Relaxed surfaces of CaSnF6 (P42/m)

Miller indices refer to the conventional cell with roughly a = 5.0 Å, c = 8.6 Å. A slab's termination, or an adsorbate's site, needn't be the most stable one. Unless it was free, the lattice is the bulk crystal's, which may come from another functional.

A (102) slab (8 Ca, 48 F and 8 Sn atoms), relaxed in r2SCAN+rVV10 with the first 24 atoms held:
64
Lattice="4.995 0 0 0 13.2068 0 0 0 28.35" pbc="T T F"
F 1.351 2.189 12.128
F 3.416 8.62 12.277
Ca 0 0.459 12.541
Sn 2.497 3.761 12.541
Ca 0 7.063 12.541
Sn 2.497 10.364 12.541
F 1.579 12.109 12.806
F 3.644 5.333 12.955
F 0.967 9.377 13.395
F 3.802 2.603 13.542
F 1.579 6.576 14.044
F 1.351 3.943 14.157
F 3.644 13.007 14.193
F 3.416 10.374 14.306
F 1.193 1.14 14.808
F 4.028 7.573 14.955
F 1.351 11.617 15.395
F 3.416 4.842 15.544
Ca 0 3.284 15.809
Sn 2.497 6.586 15.809
Ca 0 9.888 15.809
Sn 2.497 13.189 15.809
F 1.579 8.33 16.073
F 3.644 1.555 16.222
F 1.589 0.627 7.607
F 3.514 7.163 7.679
F 1.288 8.964 8.524
F 3.871 2.243 8.62
F 1.42 5.928 8.848
F 3.486 12.445 8.932
Sn 2.504 7.576 9.247
Sn 2.494 0.969 9.252
F 1.434 2.645 9.549
Ca 4.99 4.328 9.456
Ca 0.019 10.914 9.46
F 3.721 9.113 9.668
F 1.045 13.082 10.194
F 3.808 6.38 10.285
F 1.627 10.327 10.806
F 3.579 3.58 10.938
F 1.415 7.641 10.904
F 3.414 0.917 11.014
F 1.164 4.882 11.557
F 4.032 11.329 11.687
F 0.963 5.621 16.663
F 3.831 12.068 16.793
F 1.581 2.826 17.336
F 1.416 0.163 17.412
F 3.58 9.309 17.445
F 3.368 6.623 17.544
F 1.187 10.57 18.065
F 3.95 3.868 18.156
F 1.274 7.837 18.682
F 3.561 1.099 18.801
Ca 4.976 6.036 18.89
Ca 0.005 12.622 18.894
Sn 2.501 2.775 19.098
Sn 2.491 9.374 19.103
F 1.509 4.505 19.418
F 3.575 11.022 19.502
F 1.124 1.5 19.73
F 3.706 7.986 19.826
F 3.406 3.116 20.743
F 1.481 9.787 20.671

A (001) slab (8 Ca, 48 F and 8 Sn atoms), relaxed in r2SCAN+rVV10:
64
Lattice="7.064 0 0 0 7.064 0 0 0 32.2964" pbc="T T F"
F 4.627 0.716 8.189
F 2.437 6.348 8.189
F 0 2.195 8.354
F 0 4.869 8.354
Ca 0 0 8.552
Sn 3.532 0 9.665
Sn 0 3.532 9.829
F 1.944 3.301 9.937
F 5.12 3.763 9.937
F 1.558 0.443 10.14
F 5.506 6.621 10.14
F 3.84 1.501 10.865
F 3.224 5.563 10.865
F 6.765 1.989 11.045
F 0.299 5.075 11.045
Ca 3.532 3.532 11.717
Ca 0 0 12.119
F 2.148 0.188 12.727
F 1.448 3.332 12.676
F 5.616 3.732 12.676
F 4.916 6.876 12.727
F 6.88 1.537 14.011
Sn 0 3.532 13.993
F 0.184 5.527 14.011
Sn 3.532 0 14.099
F 3.715 1.99 14.078
F 3.349 5.074 14.078
F 1.43 3.346 15.329
F 5.634 3.718 15.329
F 2.048 0.173 15.382
F 5.016 6.891 15.382
Ca 3.532 3.532 16.016
Ca 0 0 16.281
F 3.705 1.484 16.914
F 3.359 5.58 16.914
F 6.878 2.102 16.968
F 0.186 4.962 16.968
Sn 3.532 0 18.198
F 1.542 0.183 18.218
F 5.522 6.881 18.218
F 1.995 3.348 18.285
Sn 0 3.532 18.303
F 5.069 3.716 18.285
F 3.72 1.384 19.57
F 6.864 2.084 19.62
F 0.2 4.98 19.62
F 3.344 5.68 19.57
Ca 3.532 3.532 20.177
Ca 0 0 20.579
F 1.543 3.233 21.252
F 5.521 3.831 21.252
F 2.031 0.308 21.432
F 5.033 6.756 21.432
F 3.975 1.974 22.156
F 3.089 5.09 22.156
F 6.833 1.588 22.359
F 0.231 5.476 22.359
Sn 0 3.532 22.468
Sn 3.532 0 22.632
Ca 3.532 3.532 23.744
F 1.337 3.532 23.943
F 5.727 3.532 23.943
F 2.816 1.095 24.107
F 4.248 5.969 24.107

A (112) slab (8 Ca, 48 F and 8 Sn atoms), relaxed in r2SCAN+rVV10 with the first 26 atoms held:
64
Lattice="7.064 0 0 0 11.1588 0 0 0 27.1815" pbc="T T F"
F 6.903 1.221 11.469
F 1.46 3.311 11.499
F 3.693 0.834 11.942
F 1.527 10.131 12.1
Sn 0 4.451 12.224
Sn 3.532 10.031 12.224
F 5.537 9.93 12.347
F 3.371 8.068 12.505
F 5.604 5.591 12.948
F 0.161 7.681 12.978
F 1.46 5.387 13.197
F 3.691 3.484 13.406
Ca 0 0.543 13.591
Ca 3.532 6.123 13.591
F 6.905 3.182 13.776
F 2.072 1.279 13.984
F 4.992 1.075 14.233
F 3.371 10.144 14.203
F 0.161 9.757 14.676
F 5.059 7.895 14.834
Sn 3.532 2.215 14.958
Sn 0 7.795 14.958
F 2.005 7.694 15.081
F 6.903 5.832 15.239
F 2.072 3.355 15.682
F 3.693 5.445 15.713
F 0.037 0.872 7.582
F 3.593 7.127 7.678
F 1.496 5.576 8.624
F 4.086 4.648 8.948
Ca 6.336 5.11 8.931
F 0.14 3.144 9.072
Sn 3.134 6.436 9.389
Sn 7.046 1.166 9.458
F 5.092 1.548 9.515
F 1.946 1.288 9.728
F 6.926 10.353 9.719
F 5.083 6.955 9.851
F 1.871 7.817 10.031
F 3.847 9.651 10.367
Ca 3.503 2.675 10.682
F 0.181 5.859 10.835
F 5.627 3.764 11.048
Ca 6.973 8.583 10.982
F 3.135 5.564 11.157
F 0.397 1.102 16.024
F 4.969 2.902 16.133
Ca 3.623 9.242 16.199
F 3.351 0.808 16.346
Ca 0.029 3.992 16.5
F 6.749 8.174 16.815
F 1.661 10.008 17.151
F 5.513 10.871 17.331
F 1.586 5.378 17.454
F 3.67 7.472 17.462
F 5.504 5.119 17.666
Sn 3.55 5.501 17.723
Sn 0.398 0.231 17.793
F 3.392 3.523 18.11
F 6.509 2.019 18.234
Ca 4.26 1.556 18.251
F 2.036 1.091 18.558
F 7.003 10.698 19.503
F 3.495 5.795 19.599

A (102) slab (12 Ca, 72 F and 12 Sn atoms), relaxed in r2SCAN+rVV10 with the first 30 atoms held:
96
Lattice="4.995 0 0 0 13.2068 0 0 0 34.8842" pbc="T T F"
F 3.416 10.374 14.306
F 1.193 1.14 14.808
F 4.028 7.573 14.955
F 1.351 11.617 15.395
F 3.416 4.842 15.544
Ca 0 3.284 15.809
Sn 2.497 6.586 15.809
Ca 0 9.888 15.809
Sn 2.497 13.189 15.809
F 1.579 8.33 16.073
F 3.644 1.555 16.222
F 0.967 5.599 16.662
F 3.802 12.032 16.809
F 1.579 2.797 17.311
F 1.351 0.165 17.424
F 3.644 9.229 17.46
F 3.416 6.596 17.573
F 1.193 10.568 18.075
F 4.028 3.795 18.222
F 1.351 7.839 18.662
F 3.416 1.063 18.811
Sn 2.497 2.808 19.076
Ca 0 6.109 19.076
Sn 2.497 9.411 19.076
Ca 0 12.713 19.076
F 1.579 4.552 19.34
F 3.644 10.983 19.489
F 0.967 1.82 19.929
F 3.802 8.253 20.077
F 1.579 12.226 20.578
F 1.535 0.615 7.68
F 3.484 7.14 7.706
F 1.265 8.962 8.559
F 3.804 2.28 8.672
F 1.404 5.925 8.924
F 3.465 12.474 8.998
Sn 2.454 0.986 9.31
Sn 2.49 7.583 9.276
Ca 4.944 4.345 9.548
Ca 0 10.926 9.522
F 1.356 2.627 9.634
F 3.709 9.122 9.669
F 3.811 6.408 10.325
F 1.01 13.099 10.275
F 1.637 10.343 10.842
F 3.486 3.608 11
F 1.435 7.665 10.954
F 3.368 0.947 11.075
F 1.096 4.899 11.637
F 4.028 11.358 11.721
F 1.321 2.225 12.246
F 3.461 8.676 12.286
Ca 0.004 0.448 12.525
Ca 4.982 7.07 12.544
Sn 2.445 3.79 12.641
Sn 2.502 10.365 12.589
F 1.572 12.08 12.848
F 3.579 5.366 12.971
F 0.986 9.378 13.421
F 3.772 2.667 13.605
F 1.57 6.6 14.07
F 1.323 4.017 14.225
F 3.629 13.017 14.202
F 3.672 5.377 20.659
F 1.366 9.583 20.682
F 3.425 2.793 20.814
F 1.223 6.727 21.28
F 4.009 0.015 21.464
F 1.416 4.027 21.913
F 3.423 10.52 22.036
Sn 2.55 5.603 22.243
Ca 0.013 2.324 22.341
Sn 2.493 12.235 22.295
Ca 4.991 8.945 22.36
F 1.534 0.718 22.598
F 3.674 7.168 22.638
F 3.899 4.495 23.247
F 0.967 11.243 23.163
F 1.627 8.447 23.809
F 3.56 1.728 23.93
F 1.509 5.786 23.884
F 3.358 12.257 24.043
F 1.184 2.985 24.559
F 3.985 9.501 24.609
F 1.286 0.271 25.216
Ca 0.051 5.048 25.336
F 3.639 6.766 25.25
Ca 0 11.674 25.362
Sn 2.505 1.811 25.608
Sn 2.541 8.407 25.574
F 1.53 10.126 25.887
F 3.591 3.468 25.961
F 1.191 7.113 26.212
F 3.73 0.432 26.326
F 1.511 2.254 27.178
F 3.46 8.779 27.204
